Relaxed structures from a DFT study of these cases:
- a Ga vacancy with added H near the interface of amorphous HfO2 on amorphous InGa3Zn2O8
- a Ga vacancy near the interface of amorphous HfO2 on amorphous InGa3Zn2O8

They can include metastable forms and reference structures, such as a clean host or a free molecule. Learned potentials proposed many of the starting structures, and made any amorphous part.

A periodic cell (Ga29HHf40In10O160Zn20, charge -1, net moment 1 μB), relaxed in r2SCAN:
260
Lattice="11 0 0 0 11 0 0 0 25.96" pbc="T T T"
O 6.291 8.394 0.017
Ga 0.839 4.84 0.194
O 0.613 1.325 0.374
Ga 1.801 9.345 0.547
O 4.417 5.832 0.626
O 4.328 0.008 0.664
O 0.522 8.037 0.814
O 3.456 8.489 0.887
Zn 4.817 1.919 1.021
O 10.258 5.828 0.959
In 9.717 2.413 1.087
O 7.692 9.968 1.329
O 1.822 5.482 1.671
Zn 7.278 0.823 1.76
O 7.118 5.769 1.795
Zn 7.05 7.933 1.797
In 9.77 9.8 1.835
O 1.018 10.35 1.931
Ga 1.4 1.276 2.128
Ga 4.506 9.759 2.084
O 3.16 2.014 2.165
O 6.305 2.489 2.225
Ga 0.529 6.755 2.271
O 8.985 7.762 2.319
O 0.589 3.011 2.373
In 3.507 6.729 2.39
O 9.337 0.858 2.515
Ga 8.896 5.609 2.53
O 8.936 3.714 2.569
Zn 2.611 3.82 2.68
Zn 5.985 4.386 2.716
O 5.233 8.051 2.856
O 5.762 10.985 3.048
O 1.75 7.83 3.127
O 4.213 4.881 3.366
O 3.326 10.156 3.448
O 10.598 5.796 3.557
Zn 4.07 0.986 3.678
Ga 1.514 9.626 3.718
Zn 7.832 2.682 3.776
Ga 0.127 4.045 3.871
O 10.314 9.599 3.966
O 1.181 0.737 4.06
O 8.196 6.035 4.297
O 1.868 4.243 4.54
In 9.06 7.926 4.506
Ga 6.743 10.64 4.543
In 10.114 0.723 4.559
Ga 5.454 7.85 4.713
O 7.111 8.871 4.701
O 6.527 3.718 4.786
O 3.496 6.894 4.872
O 8.032 0.986 4.984
O 10.174 2.941 5.01
Ga 3.408 5.052 5.146
O 3.717 1.938 5.246
Ga 7.268 5.184 5.596
O 1.629 9.305 5.583
O 5.955 6.443 5.753
In 1.948 1.172 6.008
O 5.927 0.223 6.076
Zn 5.108 2.934 6.059
Ga 2.787 8.025 6.126
O 4.595 8.694 6.313
O 9.74 7.863 6.454
O 10.849 0.277 6.572
Zn 0.029 9.261 6.715
Ga 10.459 3.363 6.792
O 4.078 4.527 6.782
Ga 7.501 1.106 6.897
O 10.652 5.112 7.203
Ga 4.773 10.342 7.162
O 1.089 2.609 7.253
O 8.048 5.079 7.267
O 6.354 2.449 7.44
Zn 5.726 7.279 7.428
O 3.067 10.989 7.417
O 9.143 2.255 7.581
Ga 9.226 6.522 7.656
O 2.081 7.459 7.717
O 8.385 10.658 7.756
Ga 9.957 0.584 8.266
Zn 0.93 5.906 8.329
O 7.475 7.547 8.291
O 5.812 10.195 8.643
Ga 4.269 4.709 8.696
O 0.397 9.809 8.682
In 7.767 3.569 8.833
Ga 7.534 9.344 8.85
Zn 1.835 2.651 8.936
O 4.611 6.698 8.872
Ga 2.203 10.324 8.92
Zn 5.428 1.734 9.128
O 3.795 2.92 9.105
O 10.341 6.876 9.117
Ga 2.922 7.409 9.44
O 6.023 4.618 9.471
O 2.464 5.501 9.584
O 3.48 9.194 9.609
O 7.277 1.672 9.656
Ga 10.748 8.504 9.92
O 1.924 0.783 9.953
O 9.932 1.006 10.1
O 9.018 9.185 10.137
In 6.428 6.582 10.186
O 8.955 3.893 10.534
O 6.537 8.771 10.528
O 1.4 7.857 10.619
Ga 4.976 9.918 10.573
O 4.817 0.744 10.656
O 1.339 3.185 10.707
H 10.532 5.781 10.964
Zn 0.48 0.33 11.123
Ga 8.249 1.175 11.052
In 3.298 1.999 11.194
Ga 2.003 4.881 11.367
O 8.121 6.174 11.381
O 0.095 5.312 11.607
Ga 8.019 9.027 11.693
In 10.466 3.141 11.77
O 3.623 4 11.757
O 5.068 6.669 11.819
O 0.083 9.6 11.932
O 7.795 10.771 12.233
Zn 8.011 4.351 12.265
O 4.697 9.489 12.353
Ga 4.846 5.045 12.53
Ga 1.148 8.081 12.488
O 8.116 2.199 12.584
O 10.934 1.331 12.761
O 2.135 6.324 12.815
O 2.785 0.927 12.912
Zn 5.722 8.04 13.104
O 7.686 7.959 13.102
O 6.343 4.24 13.151
O 1.205 3.692 13.314
O 10.644 7.399 13.411
Zn 10.312 10.476 13.452
Zn 3.526 10.228 13.578
O 9.564 4.307 13.678
Hf 0.242 5.509 13.818
O 2.158 8.647 14.019
Hf 7.389 0.957 14.076
Hf 1.51 1.899 14.09
O 4.255 5.232 14.375
Zn 8.977 7.474 14.485
Hf 3.186 6.931 14.679
O 8.888 10.764 14.725
O 5.67 2.074 14.752
O 4.965 7.935 14.9
O 0.532 10.861 15.034
Hf 5.693 4.063 15.102
O 1.639 5.694 15.336
O 6.087 10.643 15.271
O 8.435 2.214 15.365
O 2.971 2.42 15.493
O 3.302 10.57 15.486
O 10.07 5.963 15.58
O 0.332 2.256 15.731
O 7.292 5.129 15.664
Hf 9.1 4.15 15.81
O 7.985 8.033 16.033
Hf 9.907 0.892 16.11
Hf 4.576 0.981 16.124
Hf 1.579 9.494 16.108
Hf 6.152 8.898 16.388
O 2.715 7.7 16.573
O 10.995 8.139 16.669
Hf 1.793 3.012 17.129
O 5.379 3.995 17.1
O 10.93 4.153 17.052
Hf 0.678 6.235 17.054
O 5.481 7.201 17.532
O 10.085 10.413 17.488
O 5.926 1.223 17.623
O 8.424 4.279 17.718
Hf 9.122 8.525 17.704
Hf 6.809 5.621 17.84
O 9.479 1.849 17.898
O 3.467 1.906 17.892
O 4.911 9.732 17.898
O 7.458 9.692 17.91
O 2.125 10.15 17.851
O 2.17 4.849 17.987
Hf 3.681 8.088 18.417
O 1.006 1.808 18.536
O 8.233 6.871 18.625
Hf 5.245 2.846 18.83
Hf 10.04 3.661 18.897
O 10.739 5.791 18.888
O 1.648 7.532 18.953
Hf 6.383 10.95 19.22
Hf 10.043 0.429 19.256
Hf 2.642 0.527 19.31
O 6.081 4.762 19.482
O 10.122 8.469 19.516
O 3.832 6.47 19.67
O 6.893 2.098 19.808
Hf 1.766 5.64 19.897
O 4.596 0.943 19.985
O 3.224 9.435 20.07
O 8.335 10.815 20.12
O 0.758 10.8 20.159
O 0.709 3.923 20.308
O 8.838 4.549 20.26
O 4.154 3.463 20.45
Hf 9.447 6.528 20.424
O 9.839 2.096 20.467
Hf 0.957 8.786 20.49
O 6.114 9.765 20.946
O 2.326 1.636 21.125
Hf 4.713 5.345 21.214
O 0.389 6.814 21.237
Hf 7.578 3.287 21.282
O 8.024 7.697 21.295
Hf 0.526 2.33 21.542
O 2.623 5.6 21.727
Hf 8.084 9.633 21.808
Hf 4.333 9.071 21.863
O 10.248 9.487 21.917
Hf 4.171 2.041 22.021
O 6.619 4.92 22.009
O 5.271 7.206 22.03
O 2.25 8.454 22.141
O 6.193 2.164 22.502
O 9.137 5.749 22.465
O 4.186 10.991 22.515
O 8.66 2.858 22.946
O 4.216 4.005 22.924
Hf 7.242 6.677 22.964
O 0.436 3.502 23.137
Hf 1.595 6.768 23.065
O 0.408 0.943 23.225
O 7.237 8.694 23.516
O 8.66 10.77 23.487
Hf 10.641 10.156 23.733
Hf 9.599 4.421 23.913
O 3.139 1.73 24.017
O 0.277 8.199 23.955
O 4.266 8.966 23.992
O 3.096 6.396 24.333
Hf 7.083 2.2 24.405
O 0.294 5.797 24.526
O 5.807 5.969 24.463
Hf 3.912 10.885 24.567
O 6.06 0.314 24.655
Hf 1.239 2.19 24.663
Hf 4.121 4.511 24.832
O 8.469 6.471 24.764
O 1.912 10.294 24.953
O 8.005 3.9 25.117
Hf 7.49 9.981 25.169
Hf 4.636 7.474 25.319
O 5.407 3.01 25.411
Hf 10.157 7.354 25.406
O 10.645 3.492 25.528
O 2.304 3.83 25.469
O 9.586 9.411 25.512
O 8.201 1.245 25.868
Zn 7.1 5.412 25.891

A periodic cell (Ga29HHf40In10O160Zn20, net moment 2 μB), relaxed in r2SCAN:
260
Lattice="11 0 0 0 11 0 0 0 25.96" pbc="T T T"
O 6.29 8.378 -0.002
Ga 0.85 4.842 0.191
O 0.617 1.33 0.38
Ga 1.806 9.347 0.554
O 4.508 5.735 0.723
O 4.301 10.979 0.665
O 0.534 8.036 0.809
O 10.258 5.827 0.948
O 3.448 8.451 0.912
Zn 4.764 1.885 0.991
In 9.721 2.431 1.095
O 7.676 9.96 1.32
Zn 7.268 0.846 1.734
O 1.823 5.502 1.674
O 7.171 5.856 1.706
Zn 7.072 7.964 1.787
In 9.767 9.809 1.835
O 1.018 10.354 1.931
Ga 1.386 1.286 2.134
Zn 5.713 4.566 2.096
Ga 4.504 9.766 2.103
O 3.144 2.019 2.175
O 6.206 2.608 2.157
Ga 0.493 6.762 2.268
O 9.022 7.779 2.339
O 0.574 3.027 2.385
O 9.32 0.853 2.479
Ga 8.879 5.591 2.538
In 3.459 6.766 2.453
O 8.869 3.707 2.552
Zn 2.621 3.838 2.689
O 5.233 8.069 2.859
O 5.764 0.046 3.024
O 1.692 7.841 3.164
O 4.233 4.905 3.369
O 3.321 10.156 3.465
O 10.574 5.781 3.557
Zn 4.037 0.999 3.698
Zn 7.551 2.843 3.651
Ga 1.479 9.65 3.73
Ga 0.16 4.059 3.9
O 10.303 9.629 3.984
O 1.155 0.742 4.058
O 8.153 6.031 4.292
In 10.068 0.78 4.521
O 1.9 4.278 4.547
In 9.053 7.929 4.503
Ga 6.738 10.654 4.522
Ga 5.46 7.854 4.714
O 7.099 8.883 4.702
O 3.492 6.918 4.872
O 8.008 0.993 4.96
O 10.235 2.945 5.033
O 6.596 3.56 5.113
Ga 3.454 5.067 5.154
O 3.668 1.929 5.278
Ga 7.248 5.173 5.607
O 1.627 9.344 5.603
O 5.913 6.42 5.743
O 5.895 0.248 6.046
In 1.892 1.159 6.019
Zn 5.043 2.891 6.146
Ga 2.781 8.051 6.126
O 4.597 8.705 6.335
O 9.727 7.88 6.454
O 10.798 0.295 6.567
Zn 0.004 9.29 6.7
Ga 7.477 1.155 6.822
Ga 10.449 3.377 6.807
O 4.047 4.519 6.821
O 10.63 5.126 7.216
Ga 4.759 10.371 7.153
O 1.049 2.582 7.309
O 8.015 5.142 7.306
O 3.052 0.008 7.429
Zn 5.708 7.268 7.415
O 9.081 2.297 7.576
O 6.278 2.379 7.574
Ga 9.218 6.556 7.666
O 2.083 7.465 7.716
O 8.323 10.726 7.772
Ga 9.918 0.619 8.241
Zn 0.923 5.926 8.316
O 7.441 7.6 8.277
Ga 4.247 4.702 8.723
O 0.395 9.812 8.682
O 5.782 10.325 8.671
In 7.747 3.627 8.82
Ga 7.506 9.387 8.84
O 4.603 6.709 8.877
Ga 2.193 10.318 8.916
Zn 1.834 2.617 8.968
O 3.816 2.864 9.139
O 10.332 6.892 9.132
Zn 5.448 1.691 9.192
Ga 2.921 7.412 9.435
O 6 4.634 9.492
O 2.469 5.475 9.565
O 3.484 9.204 9.612
O 7.23 1.817 9.818
Ga 10.744 8.523 9.933
O 1.956 0.761 9.989
O 9.911 1.004 10.082
O 8.999 9.209 10.117
In 6.405 6.612 10.172
O 8.95 3.861 10.541
O 6.519 8.797 10.507
O 1.412 7.839 10.609
Ga 4.968 9.926 10.565
O 4.88 0.778 10.749
O 1.341 3.169 10.735
H 10.545 5.787 10.957
Zn 0.468 0.319 11.1
Ga 8.287 1.155 11.094
In 3.285 2.013 11.237
Ga 1.998 4.884 11.356
O 8.113 6.212 11.357
O 0.09 5.297 11.6
O 3.626 4.021 11.746
Ga 8.016 9.024 11.673
In 10.461 3.127 11.843
O 5.067 6.69 11.825
O 0.064 9.571 11.893
O 7.765 10.761 12.233
Zn 8.017 4.393 12.26
O 4.704 9.513 12.35
Ga 4.859 5.054 12.524
Ga 1.156 8.066 12.477
O 8.218 2.184 12.617
O 10.972 1.288 12.753
O 2.13 6.307 12.809
O 2.829 0.923 12.939
O 6.351 4.223 13.126
O 7.691 7.945 13.077
Zn 5.729 8.052 13.104
O 1.186 3.663 13.341
O 10.65 7.396 13.408
Zn 10.339 10.445 13.454
Zn 3.53 10.211 13.604
O 9.559 4.321 13.664
Hf 0.255 5.507 13.825
O 2.171 8.64 13.998
Hf 7.407 0.948 14.089
Hf 1.526 1.867 14.114
O 4.275 5.238 14.365
Zn 8.987 7.472 14.482
O 5.69 2.067 14.747
Hf 3.195 6.928 14.677
O 8.904 10.746 14.719
O 4.97 7.948 14.886
O 0.548 10.842 15.024
Hf 5.702 4.056 15.097
O 1.654 5.691 15.335
O 6.099 10.635 15.266
O 8.455 2.201 15.373
O 2.99 2.421 15.494
O 3.304 10.564 15.502
O 10.085 5.949 15.577
O 7.301 5.119 15.652
O 0.357 2.223 15.753
Hf 9.106 4.141 15.813
O 7.997 8.023 16.024
Hf 9.92 0.873 16.117
Hf 4.589 0.976 16.122
Hf 1.581 9.48 16.128
Hf 6.166 8.892 16.391
O 2.73 7.699 16.567
O 0.006 8.118 16.669
O 10.941 4.138 17.047
Hf 1.81 2.998 17.139
O 5.389 3.98 17.089
Hf 0.69 6.215 17.061
O 5.492 7.189 17.517
O 10.116 10.394 17.487
O 5.938 1.211 17.617
O 8.433 4.266 17.711
Hf 9.137 8.509 17.703
Hf 6.82 5.612 17.834
O 9.492 1.829 17.9
O 3.481 1.885 17.89
O 4.927 9.719 17.899
O 7.478 9.685 17.899
O 2.131 10.128 17.865
O 2.18 4.838 17.989
Hf 3.692 8.075 18.418
O 1.022 1.797 18.548
O 8.245 6.859 18.619
Hf 5.259 2.834 18.824
Hf 10.054 3.644 18.897
O 10.752 5.774 18.892
O 1.661 7.515 18.954
Hf 6.396 10.937 19.216
Hf 10.057 0.411 19.259
Hf 2.657 0.511 19.314
O 6.085 4.753 19.47
O 10.137 8.453 19.515
O 3.843 6.453 19.661
O 6.905 2.086 19.802
Hf 1.778 5.625 19.906
O 4.611 0.93 19.988
O 3.242 9.416 20.071
O 8.345 10.803 20.114
O 8.845 4.533 20.247
O 0.771 10.785 20.166
O 0.722 3.909 20.313
O 4.16 3.445 20.439
Hf 9.462 6.512 20.422
O 9.853 2.081 20.464
Hf 0.97 8.771 20.492
O 6.123 9.749 20.931
O 2.343 1.612 21.128
Hf 4.731 5.324 21.194
O 0.405 6.8 21.246
Hf 7.598 3.266 21.279
O 8.04 7.687 21.288
Hf 0.542 2.307 21.539
O 2.647 5.597 21.736
Hf 8.091 9.627 21.805
Hf 4.352 9.047 21.86
O 10.252 9.478 21.918
Hf 4.189 2.012 22.009
O 6.629 4.901 22.001
O 5.286 7.185 22.011
O 2.272 8.44 22.142
O 9.143 5.724 22.446
O 6.208 2.143 22.497
O 4.202 10.962 22.517
O 8.686 2.827 22.933
O 4.225 3.977 22.907
Hf 7.241 6.675 22.936
O 0.46 3.486 23.131
Hf 1.62 6.761 23.073
O 0.418 0.934 23.229
O 7.212 8.697 23.49
O 8.659 10.765 23.488
Hf 10.645 10.151 23.732
Hf 9.632 4.398 23.878
O 3.155 1.714 24.019
O 0.304 8.2 23.951
O 4.277 8.923 24.009
Hf 7.094 2.196 24.399
O 3.095 6.363 24.395
O 0.306 5.789 24.512
O 5.79 5.963 24.459
Hf 3.916 10.859 24.559
O 6.06 0.304 24.669
Hf 1.253 2.179 24.668
O 8.483 6.534 24.716
Hf 4.131 4.48 24.797
O 1.922 10.286 24.956
O 8.012 3.919 25.065
Hf 7.486 9.96 25.153
O 5.41 2.994 25.401
Hf 10.181 7.355 25.395
Hf 4.632 7.454 25.352
O 10.654 3.492 25.524
O 2.317 3.82 25.474
O 9.589 9.407 25.507
Zn 7.186 5.479 25.809
O 8.188 1.269 25.886

A periodic cell (Ga29HHf40In10O160Zn20, charge -2), relaxed in r2SCAN:
260
Lattice="11 0 0 0 11 0 0 0 25.96" pbc="T T T"
O 6.3 8.393 0.022
Ga 0.853 4.843 0.188
O 0.637 1.331 0.378
Ga 1.809 9.349 0.549
O 4.431 5.837 0.623
O 4.333 0.011 0.66
O 0.514 8.053 0.826
O 3.463 8.491 0.881
Zn 4.833 1.921 1.028
O 10.274 5.831 0.957
In 9.739 2.412 1.099
O 7.707 9.968 1.329
O 1.834 5.476 1.668
Zn 7.299 0.826 1.769
O 7.125 5.761 1.807
Zn 7.054 7.931 1.803
In 9.782 9.788 1.841
O 1.033 10.352 1.936
Ga 1.414 1.272 2.141
Ga 4.512 9.761 2.081
O 3.174 2.012 2.171
O 6.319 2.486 2.231
Ga 0.541 6.75 2.27
O 8.981 7.748 2.334
O 0.598 3.006 2.386
In 3.522 6.719 2.39
O 9.355 0.852 2.517
Ga 8.901 5.611 2.547
O 8.946 3.714 2.574
Zn 2.622 3.816 2.691
Zn 6.005 4.374 2.748
O 5.236 8.049 2.853
O 5.772 10.98 3.039
O 1.769 7.828 3.113
O 4.224 4.873 3.373
O 3.337 10.155 3.451
O 10.611 5.792 3.557
Zn 4.085 0.982 3.692
Ga 1.527 9.618 3.726
Zn 7.865 2.686 3.806
Ga 0.135 4.041 3.888
O 10.318 9.588 3.961
O 1.191 0.73 4.069
O 8.214 6.016 4.324
O 1.878 4.242 4.543
In 9.062 7.918 4.526
Ga 6.753 10.639 4.54
In 10.123 0.708 4.571
Ga 5.456 7.847 4.712
O 7.112 8.866 4.692
O 6.545 3.708 4.808
O 3.492 6.882 4.878
O 8.041 0.981 4.986
O 10.177 2.934 5.02
O 3.716 1.956 5.242
Ga 3.423 5.04 5.16
Ga 7.279 5.176 5.634
O 1.618 9.268 5.579
O 5.939 6.419 5.73
O 5.911 0.243 6.045
In 1.948 1.195 6.018
Zn 5.117 2.916 6.091
Ga 2.786 8.007 6.141
O 4.597 8.693 6.306
O 9.743 7.854 6.463
O 10.858 0.273 6.574
Zn 0.035 9.245 6.738
Ga 10.447 3.362 6.813
O 4.074 4.501 6.797
Ga 7.495 1.107 6.913
Ga 4.77 10.35 7.144
O 10.635 5.114 7.193
O 1.089 2.618 7.27
O 8.018 5.089 7.324
Zn 5.701 7.262 7.407
O 3.052 10.97 7.389
O 6.353 2.439 7.477
O 9.136 2.258 7.593
Ga 9.199 6.542 7.697
O 2.085 7.438 7.727
O 8.383 10.651 7.728
O 7.433 7.603 8.233
Ga 9.95 0.575 8.262
Zn 0.924 5.888 8.328
O 5.799 10.332 8.634
Ga 4.243 4.656 8.724
O 0.416 9.787 8.672
O 4.579 6.666 8.841
In 7.745 3.541 8.916
Ga 7.508 9.38 8.877
Ga 2.213 10.289 8.904
Zn 1.823 2.605 8.968
O 3.8 2.85 9.126
O 10.369 6.88 9.111
Zn 5.45 1.61 9.164
O 5.985 4.599 9.513
Ga 2.909 7.379 9.468
O 2.455 5.449 9.596
O 3.507 9.172 9.58
O 7.314 1.594 9.664
Ga 10.741 8.517 9.94
O 1.976 0.741 9.957
O 9.961 0.978 10.083
In 6.369 6.6 10.13
O 8.998 9.161 10.095
O 6.474 8.813 10.502
O 8.886 3.974 10.595
O 1.414 7.843 10.636
Ga 4.937 9.909 10.634
O 1.282 3.119 10.727
O 4.868 0.738 10.793
H 10.587 5.807 10.908
Ga 8.252 0.971 11.043
Zn 0.529 0.338 11.134
In 3.3 1.979 11.229
O 8.106 6.669 11.234
Ga 1.956 4.8 11.384
O 0.089 5.312 11.582
Ga 8.026 8.576 11.659
In 10.319 3.115 11.799
O 3.609 3.983 11.79
O 5.03 6.688 11.806
O 0.074 9.578 11.888
Zn 8.104 4.947 12.169
O 8.025 10.512 12.202
O 4.58 9.442 12.383
Ga 4.874 5.043 12.491
Ga 1.108 8.081 12.513
O 8.081 1.997 12.572
O 10.829 1.271 12.737
O 2.662 0.912 12.911
O 2.116 6.324 12.854
O 6.471 4.35 13.041
Zn 5.681 8.05 13.142
Zn 9.861 10.473 13.118
O 1.144 3.677 13.267
O 10.582 7.372 13.394
O 7.587 8.162 13.408
O 9.499 4.377 13.612
Zn 3.438 10.235 13.595
Hf 0.248 5.502 13.804
Hf 7.335 0.939 14.083
Hf 1.35 1.857 14.09
O 2.083 8.643 14.082
O 4.343 5.232 14.369
Zn 8.911 7.372 14.55
O 5.581 2.083 14.668
Hf 3.177 6.896 14.686
O 8.863 10.757 14.76
O 4.905 7.948 14.947
Hf 5.85 4.079 15.006
O 0.59 0.066 15.198
O 6.033 10.649 15.294
O 8.271 2.206 15.385
O 1.663 5.627 15.351
O 2.789 2.339 15.506
O 10.947 2.51 15.513
O 3.305 10.55 15.514
O 7.405 5.136 15.625
O 10.13 5.907 15.594
Hf 9.235 4.041 15.807
Hf 9.857 0.894 16.086
Hf 4.554 1.004 16.091
Hf 1.547 9.534 16.108
O 7.948 7.904 16.162
Hf 6.154 8.888 16.387
O 2.658 7.658 16.591
O 10.975 8.14 16.664
O 5.453 3.991 17.007
Hf 1.801 3.059 17.139
O 0.007 4.161 17.141
Hf 0.724 6.265 17.055
O 5.47 7.206 17.529
O 10.119 10.415 17.488
O 5.912 1.231 17.597
O 8.489 4.305 17.686
Hf 9.13 8.535 17.724
Hf 6.871 5.661 17.752
O 9.467 1.863 17.897
O 3.487 1.966 17.897
O 4.944 9.723 17.935
O 7.486 9.742 17.879
O 2.183 10.093 17.871
O 2.244 4.864 18.015
O 1.01 1.758 18.444
Hf 3.673 8.112 18.401
O 8.249 6.88 18.673
Hf 5.281 2.892 18.77
Hf 10.042 3.669 18.911
O 10.766 5.815 18.904
O 1.649 7.548 18.976
Hf 10.059 0.435 19.235
Hf 6.39 10.966 19.199
Hf 2.667 0.527 19.287
O 6.087 4.809 19.396
O 10.133 8.487 19.535
O 3.838 6.515 19.685
O 6.909 2.123 19.781
Hf 1.777 5.652 19.901
O 4.612 0.948 19.974
O 3.234 9.453 20.089
O 8.351 10.828 20.117
O 0.778 10.821 20.152
O 0.739 3.909 20.29
O 8.847 4.557 20.268
O 4.212 3.474 20.431
Hf 9.46 6.538 20.426
O 9.863 2.099 20.466
Hf 0.972 8.804 20.502
O 6.135 9.779 20.944
O 2.349 1.654 21.096
Hf 4.738 5.362 21.172
Hf 7.591 3.284 21.278
O 0.401 6.823 21.256
O 8.05 7.713 21.314
Hf 0.546 2.326 21.541
O 2.642 5.598 21.726
Hf 8.097 9.65 21.806
Hf 4.355 9.079 21.855
O 10.271 9.505 21.925
Hf 4.197 2.045 21.99
O 6.635 4.93 21.972
O 5.295 7.212 22.033
O 2.267 8.461 22.151
O 4.204 -0.001 22.51
O 6.215 2.16 22.496
O 9.142 5.75 22.476
O 8.676 2.855 22.943
O 4.239 4.002 22.909
Hf 7.25 6.685 22.963
O 0.449 3.502 23.134
Hf 1.611 6.773 23.06
O 0.428 0.945 23.224
O 7.243 8.703 23.518
O 8.672 10.778 23.492
Hf 10.658 10.16 23.741
Hf 9.613 4.417 23.909
O 3.15 1.734 24.009
O 0.294 8.203 23.962
O 4.279 8.973 23.991
O 3.111 6.394 24.331
Hf 7.098 2.2 24.406
O 0.306 5.799 24.522
O 5.819 5.966 24.46
Hf 3.924 10.891 24.561
O 6.074 0.317 24.659
Hf 1.257 2.192 24.663
Hf 4.139 4.51 24.812
O 8.47 6.49 24.775
O 1.92 10.297 24.953
O 8.009 3.912 25.103
Hf 7.501 9.979 25.17
Hf 4.644 7.476 25.316
O 5.42 3.009 25.408
Hf 10.168 7.353 25.404
O 10.656 3.493 25.53
O 2.318 3.836 25.458
O 9.595 9.411 25.512
O 8.216 1.257 25.873
Zn 7.109 5.417 25.899
